Relaxed structures from a DFT study of interstitial N inside the layer in free-standing monolayer ZrNCl (β)

They can include metastable forms and reference structures, such as a clean host or a free molecule. Learned potentials proposed many of the starting structures, and made any amorphous part.

A slab (Cl54N55Zr54, net moment 1 μB), relaxed in HSE06:
163
Lattice="16.2183 9.3637 0 -16.2183 9.3637 0 0 0 22" pbc="T T F"
Cl 14.418 8.384 7.81
Cl -14.332 8.325 7.933
Cl 10.728 8.325 7.933
Cl -3.642 14.585 7.941
Cl 0.037 14.585 7.941
Cl 0.029 2.093 7.952
Cl -8.996 5.206 7.978
Cl -5.407 5.21 7.97
Cl -1.802 5.192 7.968
Cl 1.803 5.21 7.971
Cl 5.391 5.206 7.978
Cl 8.965 5.189 7.969
Cl -10.771 8.322 7.974
Cl -7.193 8.327 7.979
Cl -3.6 8.323 7.972
Cl -0.004 8.323 7.972
Cl 3.589 8.327 7.979
Cl 7.167 8.321 7.974
Cl -9.003 11.442 7.98
Cl -5.406 11.446 7.977
Cl 1.801 11.446 7.977
Cl 5.399 11.442 7.98
Cl -12.579 11.46 7.963
Cl -1.802 11.456 7.964
Cl 8.975 11.46 7.963
Cl 12.586 11.457 7.952
Cl 3.65 14.553 7.968
Zr 12.456 7.347 9.674
Zr 14.417 10.334 9.738
Zr -1.802 13.495 9.742
Zr 0.158 16.711 9.674
Zr 1.864 1.077 9.759
Zr -3.599 4.14 9.76
Zr -0.005 4.14 9.76
Zr -7.214 4.175 9.778
Zr 3.61 4.175 9.778
Zr 7.2 4.16 9.783
Zr -12.548 7.284 9.781
Zr -8.985 7.287 9.784
Zr -5.392 7.278 9.777
Zr -1.802 7.274 9.769
Zr 1.788 7.278 9.777
Zr 5.38 7.287 9.784
Zr 8.944 7.284 9.781
Zr -10.786 10.41 9.782
Zr -7.198 10.402 9.782
Zr -3.603 10.4 9.775
Zr -0.001 10.4 9.775
Zr 3.594 10.402 9.782
Zr 7.182 10.41 9.782
Zr 10.75 10.441 9.759
Zr -5.428 13.526 9.774
Zr 1.823 13.526 9.774
Zr 5.414 13.524 9.783
N -1.802 15.581 10.14
N -5.418 3.145 10.217
N -1.802 3.059 10.19
N 1.815 3.145 10.217
N 5.407 3.125 10.231
N -10.771 6.236 10.233
N -7.192 6.249 10.23
N -3.596 6.227 10.215
N -0.008 6.227 10.215
N 3.588 6.248 10.23
N 7.167 6.235 10.233
N 10.718 6.231 10.214
N -16.11 9.409 10.175
N -12.572 9.367 10.221
N -8.991 9.365 10.233
N -5.395 9.361 10.227
N -1.802 9.362 10.217
N 1.791 9.361 10.227
N 5.386 9.365 10.233
N 8.968 9.367 10.22
N 12.506 9.409 10.174
N -7.213 12.482 10.227
N -3.591 12.488 10.207
N -0.013 12.488 10.207
N 3.608 12.482 10.227
N 7.207 12.489 10.231
N 1.897 15.595 10.214
N -1.802 16.881 10.372
N -3.587 4.139 11.908
N -0.016 4.139 11.908
N -7.212 4.168 11.933
N 3.608 4.168 11.933
N 7.211 4.162 11.938
N -12.567 7.295 11.936
N -8.987 7.288 11.94
N -5.386 7.28 11.93
N -1.802 7.282 11.92
N 1.782 7.28 11.93
N 5.383 7.288 11.94
N 8.963 7.295 11.936
N 12.524 7.252 11.924
N 14.416 10.325 11.873
N -14.375 10.419 11.922
N -10.786 10.413 11.938
N -7.191 10.404 11.936
N -3.596 10.419 11.923
N -0.008 10.419 11.923
N 3.586 10.405 11.935
N 7.181 10.413 11.938
N 10.77 10.419 11.922
N -5.402 13.513 11.919
N 1.797 13.514 11.919
N 5.403 13.526 11.938
N -1.802 13.593 11.896
N 0.09 16.616 11.923
Zr -1.802 3.069 12.333
Zr -16.178 9.342 12.32
Zr 12.574 9.342 12.32
Zr -5.41 3.122 12.369
Zr 1.806 3.121 12.369
Zr 5.41 3.126 12.384
Zr -10.787 6.245 12.389
Zr -7.192 6.245 12.383
Zr -3.591 6.225 12.365
Zr -0.013 6.225 12.365
Zr 3.587 6.245 12.383
Zr 7.183 6.245 12.389
Zr 10.768 6.238 12.372
Zr -12.585 9.372 12.378
Zr -8.992 9.366 12.388
Zr -5.39 9.364 12.378
Zr -1.802 9.366 12.368
Zr 1.786 9.364 12.378
Zr 5.387 9.366 12.388
Zr 8.981 9.372 12.379
Zr -7.206 12.481 12.381
Zr -3.597 12.507 12.36
Zr -0.007 12.507 12.36
Zr 3.601 12.482 12.381
Zr 7.204 12.49 12.384
Zr 1.846 15.601 12.371
Zr -1.802 15.663 12.418
Cl -0.014 2.044 14.137
Cl 12.629 11.408 14.137
Cl -1.801 17.669 14.149
Cl 3.615 2.09 14.183
Cl -9.001 5.205 14.188
Cl -5.384 5.191 14.172
Cl -1.802 5.18 14.157
Cl 1.78 5.191 14.172
Cl 5.397 5.205 14.188
Cl -14.39 8.333 14.167
Cl -10.786 8.33 14.19
Cl -7.182 8.324 14.184
Cl -3.589 8.328 14.17
Cl -0.015 8.328 14.17
Cl 3.578 8.325 14.184
Cl 7.181 8.33 14.19
Cl 10.785 8.333 14.168
Cl -8.993 11.447 14.187
Cl 5.389 11.447 14.187
Cl -5.387 11.454 14.175
Cl -1.802 11.482 14.155
Cl 1.783 11.455 14.174
Cl 8.999 11.453 14.183
Cl -7.213 14.56 14.185
Cl -3.586 14.577 14.175
Cl -0.019 14.578 14.175
Cl 3.608 14.561 14.185

A slab (Cl54N55Zr54, net moment 1 μB), relaxed in HSE06:
163
Lattice="16.2183 9.3637 0 -16.2183 9.3637 0 0 0 22" pbc="T T F"
Cl 13.808 8.403 7.669
Cl -3.787 2.218 7.957
Cl -1.814 5.25 8.05
Cl -3.631 14.507 8.043
Cl 1.891 17.618 8.043
Cl 0.018 2.033 8.095
Cl -9.02 5.21 8.111
Cl 1.816 5.208 8.076
Cl 5.414 5.21 8.094
Cl 8.989 5.194 8.083
Cl -5.452 5.257 8.08
Cl -10.763 8.316 8.102
Cl -7.205 8.334 8.104
Cl -3.61 8.337 8.088
Cl 0.009 8.323 8.093
Cl 3.601 8.318 8.105
Cl 7.153 8.327 8.1
Cl 10.613 8.344 8.052
Cl -8.985 11.446 8.097
Cl -5.41 11.432 8.088
Cl -1.792 11.415 8.079
Cl 1.826 11.411 8.103
Cl 5.391 11.434 8.114
Cl -12.542 11.46 8.061
Cl 8.923 11.472 8.084
Cl 0.062 14.494 8.057
Cl 3.651 14.523 8.102
Zr 14.111 10.51 9.621
N 15.454 8.952 9.71
Zr -0.004 4.154 9.847
Zr 12.62 7.299 9.76
Zr -14.24 10.457 9.85
Zr 0.074 16.439 9.833
Zr -7.245 4.186 9.904
Zr -3.662 4.222 9.856
Zr 3.637 4.184 9.891
Zr 7.224 4.17 9.898
Zr -12.58 7.271 9.904
Zr -9.004 7.293 9.916
Zr -5.419 7.303 9.9
Zr -1.802 7.284 9.881
Zr 1.801 7.272 9.897
Zr 5.408 7.283 9.907
Zr 8.996 7.29 9.874
Zr -10.747 10.415 9.904
Zr -7.188 10.417 9.906
Zr -3.602 10.394 9.892
Zr 0.005 10.385 9.902
Zr 3.6 10.378 9.92
Zr 7.162 10.412 9.914
Zr 10.685 10.434 9.857
Zr -5.398 13.534 9.87
Zr -1.808 13.475 9.862
Zr 1.845 13.46 9.912
Zr 5.403 13.523 9.924
N -1.869 3.176 10.234
N 12.466 9.413 10.238
N -1.815 15.542 10.241
N 1.842 3.148 10.309
N -5.454 3.153 10.318
N -0.003 6.223 10.321
N 3.609 6.248 10.35
N 7.208 6.244 10.346
N -3.617 6.274 10.331
N 10.83 6.264 10.283
N -15.87 9.266 10.308
N -12.519 9.37 10.338
N -1.8 9.354 10.341
N 8.939 9.369 10.349
N -10.789 12.495 10.349
N -7.194 12.495 10.344
N -3.613 12.466 10.326
N 0.012 12.459 10.34
N -10.796 6.241 10.368
N -7.214 6.259 10.361
N 1.799 9.343 10.36
N -8.974 9.369 10.365
N -5.401 9.37 10.353
N 5.39 9.352 10.371
N 3.627 12.447 10.377
N 7.189 12.491 10.369
N 1.91 15.512 10.36
N 12.65 7.331 11.939
N 14.458 10.363 11.853
N -0.015 4.117 11.982
N -3.623 4.165 12.007
N 3.618 4.162 12.047
N -1.798 7.268 12.035
N 9.028 7.288 12.028
N -14.373 10.406 12.019
N -3.594 10.402 12.048
N 10.768 10.427 12.015
N -1.799 13.511 12.016
N -5.387 13.556 12.021
N 0.006 16.601 11.999
N -7.23 4.177 12.06
N -12.605 7.298 12.061
N -9.008 7.296 12.074
N -5.406 7.29 12.058
N 1.79 7.256 12.05
N 5.411 7.273 12.064
N -10.774 10.42 12.066
N -7.185 10.423 12.063
N -0.002 10.385 12.056
N 3.592 10.379 12.08
N 7.181 10.413 12.075
N -8.99 13.534 12.054
N 1.808 13.485 12.073
N 5.394 13.531 12.082
Zr -1.816 3.082 12.38
Zr 10.846 6.276 12.434
Zr 12.62 9.385 12.379
Zr -1.805 15.606 12.409
Zr -5.425 3.131 12.469
Zr 1.81 3.115 12.458
Zr -10.808 6.25 12.519
Zr -3.605 6.236 12.485
Zr -0.012 6.21 12.47
Zr 3.606 6.234 12.503
Zr 7.226 6.245 12.498
Zr -7.208 6.253 12.513
Zr 1.791 9.339 12.512
Zr -12.58 9.371 12.496
Zr -8.984 9.379 12.519
Zr -5.393 9.371 12.506
Zr -1.801 9.351 12.495
Zr 5.398 9.351 12.524
Zr 8.998 9.371 12.494
Zr -10.791 12.495 12.504
Zr -7.183 12.508 12.495
Zr -3.598 12.491 12.476
Zr -0.004 12.47 12.495
Zr 3.605 12.461 12.532
Zr 7.196 12.49 12.521
Zr 1.822 15.578 12.495
Zr 0.026 18.709 12.482
Cl -0.029 2.033 14.223
Cl -1.798 5.151 14.247
Cl 10.864 8.338 14.236
Cl 14.436 8.351 14.212
Cl 12.661 11.411 14.202
Cl -3.582 14.621 14.239
Cl 3.602 2.083 14.292
Cl -9.01 5.212 14.322
Cl -5.391 5.192 14.293
Cl 1.77 5.158 14.274
Cl 5.414 5.196 14.305
Cl 9.046 5.225 14.28
Cl -10.809 8.338 14.317
Cl -7.191 8.337 14.316
Cl -3.59 8.315 14.297
Cl -0.011 8.29 14.294
Cl 3.592 8.29 14.315
Cl 7.226 8.313 14.306
Cl 1.787 11.419 14.318
Cl 5.395 11.438 14.331
Cl 9.017 11.448 14.303
Cl -8.984 11.465 14.31
Cl -5.38 11.476 14.294
Cl -1.805 11.451 14.291
Cl -0.015 14.568 14.271
Cl 3.592 14.575 14.316
Cl 1.777 17.696 14.277

A slab (Cl54N55Zr54, charge -1), relaxed in r2SCAN+rVV10:
163
Lattice="16.2167 9.3627 0 -16.2167 9.3627 0 0 0 22" pbc="T T F"
Cl -3.614 2.153 7.817
Cl -9.017 5.219 7.825
Cl -5.421 5.244 7.819
Cl -1.798 5.227 7.827
Cl 1.803 5.18 7.84
Cl 5.405 5.187 7.836
Cl 9.015 5.205 7.832
Cl -10.829 8.335 7.84
Cl -7.225 8.343 7.827
Cl -3.612 8.331 7.823
Cl 0.012 8.307 7.825
Cl 3.613 8.296 7.827
Cl 7.206 8.313 7.824
Cl 10.823 8.329 7.834
Cl -9.022 11.45 7.836
Cl -5.415 11.447 7.824
Cl -1.795 11.4 7.809
Cl 1.83 11.409 7.819
Cl 5.409 11.432 7.823
Cl 8.975 11.471 7.808
Cl 0.058 14.519 7.817
Cl -3.593 14.571 7.834
Cl 3.628 14.555 7.827
Cl -0.021 2.063 7.87
Cl 3.585 2.07 7.853
Cl 14.423 8.327 7.87
Cl 1.776 17.676 7.87
Zr -7.225 4.191 9.635
Zr -3.614 4.191 9.639
Zr 7.211 4.163 9.644
Zr -9.019 7.3 9.643
Zr -5.415 7.299 9.636
Zr -1.8 7.285 9.641
Zr 1.812 7.265 9.643
Zr 5.416 7.266 9.641
Zr 9.039 7.287 9.638
Zr 12.709 7.338 9.645
Zr -7.216 10.42 9.641
Zr -3.611 10.397 9.637
Zr 0.017 10.374 9.635
Zr 3.613 10.386 9.636
Zr 7.199 10.4 9.637
Zr 10.756 10.462 9.626
Zr -1.778 13.447 9.626
Zr -5.387 13.547 9.638
Zr 1.823 13.5 9.639
Zr 5.409 13.524 9.641
Zr 1.752 1.012 9.686
Zr 3.593 4.139 9.658
Zr -0.005 4.161 9.654
Zr -10.836 10.405 9.658
Zr 14.364 10.424 9.699
Zr -0.007 16.59 9.699
Zr 3.601 16.641 9.654
N 1.789 3.098 10.119
N 5.404 3.12 10.105
N -5.427 3.188 10.087
N -1.813 3.173 10.1
N -10.804 6.243 10.097
N 0.004 6.248 10.097
N 3.612 6.221 10.099
N 7.222 6.24 10.091
N -7.219 6.268 10.091
N -3.612 6.273 10.09
N 10.846 6.262 10.095
N 1.819 9.34 10.092
N 5.409 9.345 10.09
N 16.162 9.331 10.142
N -12.639 9.364 10.119
N -9.023 9.38 10.099
N -5.419 9.375 10.09
N -1.802 9.359 10.089
N 8.98 9.356 10.091
N 12.5 9.512 10.061
N 0.047 12.432 10.087
N -7.201 12.497 10.091
N -3.624 12.461 10.091
N 3.627 12.461 10.09
N 7.204 12.485 10.089
N -1.729 15.432 10.061
N 1.841 15.569 10.1
N 13.815 7.976 11.403
N 1.749 1.01 11.848
N 3.595 4.144 11.825
N -7.239 4.193 11.81
N -3.627 4.201 11.816
N 0.015 4.183 11.824
N 7.209 4.162 11.813
N -12.586 7.284 11.824
N -9.014 7.302 11.814
N -5.417 7.299 11.808
N -1.799 7.28 11.812
N 1.817 7.268 11.814
N 5.413 7.269 11.809
N 9.026 7.279 11.808
N 12.643 7.299 11.837
N -10.83 10.404 11.825
N -7.215 10.416 11.809
N -3.604 10.389 11.809
N 0.012 10.359 11.81
N 3.613 10.385 11.808
N 7.195 10.41 11.809
N 10.747 10.476 11.815
N -1.771 13.431 11.815
N -5.4 13.54 11.808
N 1.825 13.484 11.816
N 5.405 13.527 11.812
N -1.804 1.176 11.854
N 0.116 16.575 11.854
Zr 10.832 6.254 12.233
Zr 1.783 3.099 12.284
Zr 5.402 3.119 12.272
Zr -5.435 3.161 12.261
Zr -1.808 3.193 12.287
Zr -10.8 6.245 12.27
Zr 0.008 6.25 12.27
Zr 3.611 6.225 12.267
Zr 7.223 6.243 12.256
Zr -7.218 6.263 12.265
Zr -3.615 6.264 12.263
Zr 1.815 9.343 12.265
Zr 16.135 9.316 12.282
Zr -12.642 9.357 12.284
Zr -9.02 9.378 12.267
Zr -5.412 9.374 12.261
Zr -1.801 9.354 12.262
Zr 5.412 9.351 12.261
Zr 9.008 9.381 12.255
Zr 12.624 9.47 12.314
Zr 0.02 12.438 12.261
Zr -7.199 12.497 12.256
Zr -3.588 12.473 12.255
Zr 3.617 12.463 12.264
Zr 7.2 12.489 12.262
Zr -1.704 15.561 12.314
Zr 1.861 15.563 12.287
Cl -3.639 2.136 14.097
Cl -0.005 2.107 14.101
Cl 3.598 2.077 14.087
Cl -9.016 5.218 14.081
Cl -5.429 5.235 14.082
Cl -1.808 5.242 14.096
Cl 1.811 5.204 14.086
Cl 5.415 5.198 14.078
Cl 9.033 5.215 14.06
Cl -10.804 8.329 14.086
Cl -7.213 8.341 14.077
Cl -3.612 8.326 14.077
Cl 0.011 8.308 14.081
Cl 3.617 8.308 14.077
Cl 7.212 8.32 14.069
Cl 10.808 8.363 14.07
Cl -5.405 11.448 14.069
Cl -1.793 11.394 14.084
Cl 1.819 11.407 14.082
Cl 5.405 11.434 14.078
Cl -9.008 11.453 14.078
Cl 8.971 11.475 14.085
Cl -3.57 14.542 14.07
Cl 0.03 14.506 14.097
Cl 3.636 14.539 14.096
Cl 1.822 17.667 14.101
Cl 14.433 8.333 14.192

A slab (Cl54N55Zr54, charge -1), relaxed in HSE06:
163
Lattice="16.2183 9.3637 0 -16.2183 9.3637 0 0 0 22" pbc="T T F"
Cl -3.613 2.158 7.827
Cl -9.015 5.22 7.836
Cl -5.421 5.246 7.83
Cl -1.797 5.229 7.839
Cl 5.407 5.189 7.847
Cl 9.017 5.206 7.843
Cl -7.225 8.345 7.839
Cl -3.612 8.334 7.835
Cl 0.013 8.31 7.836
Cl 3.614 8.298 7.839
Cl 7.207 8.314 7.835
Cl 10.823 8.33 7.847
Cl -5.414 11.448 7.835
Cl -1.794 11.404 7.822
Cl 1.833 11.41 7.83
Cl 5.411 11.433 7.834
Cl -9.021 11.452 7.847
Cl 8.979 11.472 7.822
Cl 0.062 14.52 7.827
Cl -3.593 14.572 7.847
Cl 3.631 14.556 7.838
Cl -0.019 2.064 7.88
Cl 3.588 2.071 7.864
Cl 1.805 5.181 7.851
Cl -10.829 8.336 7.851
Cl 14.423 8.327 7.882
Cl 1.778 17.679 7.88
Zr -7.224 4.191 9.644
Zr -3.613 4.192 9.648
Zr -5.414 7.3 9.645
Zr -1.799 7.287 9.649
Zr 5.417 7.268 9.65
Zr 9.04 7.288 9.647
Zr -7.215 10.421 9.65
Zr -3.61 10.399 9.646
Zr 0.018 10.376 9.644
Zr 3.615 10.388 9.645
Zr 7.201 10.402 9.646
Zr 10.761 10.463 9.637
Zr -5.386 13.548 9.647
Zr -1.776 13.452 9.637
Zr 1.824 13.502 9.648
Zr 5.411 13.526 9.649
Zr 1.755 1.013 9.695
Zr 3.595 4.14 9.666
Zr -0.004 4.163 9.662
Zr 7.213 4.164 9.652
Zr -9.018 7.301 9.651
Zr 1.814 7.267 9.651
Zr 12.712 7.34 9.656
Zr -10.835 10.406 9.666
Zr 14.367 10.426 9.706
Zr -0.005 16.593 9.706
Zr 3.603 16.643 9.662
N 1.791 3.099 10.119
N 5.406 3.121 10.105
N -5.426 3.189 10.088
N -1.812 3.173 10.101
N -10.803 6.244 10.098
N 0.006 6.249 10.098
N 3.613 6.223 10.099
N 7.223 6.242 10.092
N -7.218 6.269 10.092
N -3.611 6.274 10.091
N 10.845 6.261 10.097
N 1.82 9.342 10.092
N 5.41 9.347 10.091
N 16.166 9.334 10.142
N -12.639 9.365 10.119
N -9.023 9.381 10.099
N -5.418 9.376 10.091
N -1.801 9.36 10.09
N 8.982 9.358 10.092
N 12.505 9.516 10.064
N 0.048 12.434 10.088
N -7.201 12.498 10.092
N -3.623 12.463 10.093
N 3.628 12.464 10.091
N 7.205 12.488 10.09
N -1.725 15.436 10.064
N 1.843 15.571 10.1
N 13.803 7.97 11.405
N 1.753 1.012 11.839
N -1.802 1.173 11.845
N 3.597 4.146 11.816
N -7.239 4.194 11.802
N -3.625 4.202 11.808
N 0.015 4.184 11.815
N 7.211 4.163 11.805
N -12.587 7.285 11.815
N -9.013 7.303 11.805
N -5.416 7.3 11.8
N -1.798 7.281 11.803
N 1.818 7.27 11.805
N 5.414 7.271 11.801
N 9.027 7.28 11.8
N 12.639 7.298 11.832
N -10.829 10.406 11.816
N -7.214 10.417 11.801
N -3.603 10.39 11.801
N 0.013 10.361 11.802
N 3.614 10.387 11.8
N 7.196 10.412 11.801
N 10.746 10.479 11.808
N -1.77 13.431 11.808
N -5.4 13.541 11.8
N 1.826 13.487 11.808
N 5.407 13.529 11.804
N 0.115 16.58 11.845
Zr -5.435 3.161 12.245
Zr 7.225 6.244 12.24
Zr -7.217 6.264 12.248
Zr -3.614 6.264 12.247
Zr 10.832 6.254 12.216
Zr 1.816 9.345 12.248
Zr -5.412 9.375 12.245
Zr -1.8 9.355 12.246
Zr 5.413 9.353 12.245
Zr 9.009 9.384 12.24
Zr 0.02 12.44 12.245
Zr -7.198 12.498 12.24
Zr -3.587 12.474 12.24
Zr 3.618 12.466 12.247
Zr 7.202 12.491 12.246
Zr 1.784 3.101 12.268
Zr 5.404 3.12 12.255
Zr -1.806 3.191 12.269
Zr -10.801 6.246 12.253
Zr 3.613 6.227 12.251
Zr 0.009 6.251 12.253
Zr 16.141 9.319 12.267
Zr -12.641 9.359 12.268
Zr -9.02 9.379 12.251
Zr 12.629 9.469 12.298
Zr -1.704 15.566 12.298
Zr 1.86 15.567 12.269
Cl 9.034 5.216 14.042
Cl -3.639 2.134 14.078
Cl -0.002 2.111 14.083
Cl 3.6 2.078 14.067
Cl -9.017 5.221 14.062
Cl -5.428 5.235 14.063
Cl -1.806 5.241 14.076
Cl 1.813 5.206 14.067
Cl 5.416 5.199 14.059
Cl -10.804 8.331 14.067
Cl -7.213 8.342 14.058
Cl -3.611 8.325 14.058
Cl 0.013 8.308 14.062
Cl 3.618 8.31 14.058
Cl 7.213 8.322 14.051
Cl 10.809 8.367 14.053
Cl -5.405 11.449 14.051
Cl -1.792 11.392 14.067
Cl 1.819 11.409 14.063
Cl 5.404 11.437 14.058
Cl -9.008 11.454 14.059
Cl 8.97 11.48 14.067
Cl -3.568 14.54 14.053
Cl 0.029 14.51 14.078
Cl 3.635 14.542 14.076
Cl 1.827 17.67 14.082
Cl 14.44 8.336 14.178

A slab (Cl54N55Zr54, charge -2, net moment 1 μB), relaxed in r2SCAN+rVV10:
163
Lattice="16.2167 9.3627 0 -16.2167 9.3627 0 0 0 22" pbc="T T F"
Cl 3.648 2.113 7.843
Cl -14.384 8.317 7.846
Cl -1.808 11.389 7.842
Cl 0.02 14.541 7.846
Cl -1.798 17.683 7.835
Cl -3.59 2.075 7.912
Cl 0.004 2.13 7.87
Cl -9 5.194 7.871
Cl -5.407 5.198 7.879
Cl -1.805 5.226 7.872
Cl 1.814 5.232 7.865
Cl 5.408 5.214 7.87
Cl 8.986 5.192 7.872
Cl -10.79 8.316 7.858
Cl -7.208 8.309 7.87
Cl -3.613 8.313 7.87
Cl 0.007 8.325 7.865
Cl 3.615 8.329 7.87
Cl 7.21 8.326 7.879
Cl 10.823 8.313 7.912
Cl -9.008 11.436 7.866
Cl -5.426 11.417 7.865
Cl 1.818 11.428 7.858
Cl 5.417 11.439 7.871
Cl 9.001 11.448 7.878
Cl -3.645 14.536 7.87
Cl 3.623 14.553 7.857
Zr 1.871 1.092 9.657
Zr -3.586 4.149 9.709
Zr -7.202 4.157 9.705
Zr -0.007 4.165 9.694
Zr 3.611 4.18 9.692
Zr 7.207 4.162 9.695
Zr -9.013 7.275 9.688
Zr -5.406 7.272 9.695
Zr -1.803 7.283 9.695
Zr 1.805 7.286 9.689
Zr 5.414 7.288 9.695
Zr 9.029 7.273 9.709
Zr -10.799 10.402 9.687
Zr -7.209 10.398 9.689
Zr -3.616 10.388 9.692
Zr 0.007 10.393 9.687
Zr 3.608 10.409 9.688
Zr 7.214 10.4 9.705
Zr 10.789 10.416 9.712
Zr -1.812 13.439 9.657
Zr -5.413 13.529 9.694
Zr 1.794 13.539 9.673
Zr 5.408 13.523 9.688
Zr 3.587 16.644 9.673
Zr -0.077 16.69 9.692
Zr 14.448 10.316 9.771
Zr -3.512 16.66 9.772
N 0.159 0.091 10.065
N 5.408 3.122 10.139
N 1.819 3.169 10.135
N -7.21 6.237 10.146
N 7.2 6.238 10.146
N -3.604 6.25 10.146
N 0.003 6.264 10.139
N 3.61 6.256 10.143
N -12.575 9.356 10.125
N -9.007 9.353 10.138
N -5.415 9.351 10.143
N -1.802 9.36 10.138
N 1.811 9.365 10.138
N 5.408 9.367 10.146
N -3.637 12.445 10.135
N -7.225 12.47 10.139
N 0.025 12.455 10.124
N 3.609 12.485 10.128
N 7.209 12.483 10.147
N -1.801 15.421 10.066
N 1.797 15.607 10.114
N 5.407 15.6 10.128
N -5.409 3.132 10.161
N -1.793 3.156 10.153
N 8.998 9.361 10.161
N 12.54 9.405 10.15
N -5.432 15.579 10.153
N 14.411 8.325 10.997
N -12.603 7.285 11.843
N 1.805 13.514 11.843
N 1.827 1.066 11.85
N -1.803 1.225 11.939
N -3.629 4.19 11.88
N 0.034 4.201 11.869
N 3.621 4.175 11.865
N 7.205 4.16 11.866
N 12.454 7.19 11.938
N -9.013 7.278 11.858
N -5.415 7.28 11.867
N -1.802 7.285 11.866
N 1.811 7.295 11.861
N 5.403 7.292 11.867
N 8.972 7.29 11.88
N -10.804 10.407 11.859
N -7.214 10.389 11.861
N -3.607 10.381 11.865
N 0 10.395 11.858
N 3.606 10.408 11.858
N 7.205 10.408 11.875
N 10.816 10.4 11.889
N -5.423 13.475 11.869
N -1.811 13.489 11.85
N 5.403 13.525 11.857
N 9.004 13.523 11.875
N 0.071 16.604 11.851
Zr 16.124 9.348 12.231
Zr -1.835 15.691 12.231
Zr 1.809 3.117 12.31
Zr 5.406 3.121 12.309
Zr -1.792 3.207 12.347
Zr -10.818 6.245 12.299
Zr -7.212 6.236 12.316
Zr 3.605 6.247 12.315
Zr 7.196 6.244 12.317
Zr -3.611 6.251 12.317
Zr 0.012 6.258 12.312
Zr 12.691 9.318 12.31
Zr -12.633 9.372 12.296
Zr -9.018 9.357 12.309
Zr -5.409 9.359 12.315
Zr -1.801 9.362 12.309
Zr 1.802 9.373 12.309
Zr 5.408 9.37 12.316
Zr 9.026 9.364 12.331
Zr -7.215 12.465 12.312
Zr -3.597 12.48 12.31
Zr -0.018 12.496 12.295
Zr 3.597 12.488 12.299
Zr 7.205 12.485 12.316
Zr 10.818 12.469 12.331
Zr -5.475 15.553 12.347
Zr 1.822 15.593 12.291
Cl 0.041 2.109 14.135
Cl -5.422 5.217 14.146
Cl 1.822 5.227 14.139
Cl 5.404 5.209 14.139
Cl -14.428 8.332 14.092
Cl -10.815 8.319 14.124
Cl -7.219 8.316 14.134
Cl -3.611 8.32 14.138
Cl 0.009 8.332 14.134
Cl 3.603 8.336 14.134
Cl 7.186 8.329 14.146
Cl -9.013 11.431 14.134
Cl -5.418 11.413 14.139
Cl -1.799 11.419 14.132
Cl 1.803 11.448 14.124
Cl -12.591 11.452 14.132
Cl 5.395 11.451 14.133
Cl 8.989 11.455 14.147
Cl -3.607 14.515 14.135
Cl -0.015 14.571 14.092
Cl 3.61 14.56 14.126
Cl 7.195 14.57 14.133
Cl -3.624 2.103 14.157
Cl -1.796 5.257 14.162
Cl 10.782 8.329 14.157
Cl 14.412 8.324 14.165
Cl -7.252 14.532 14.162
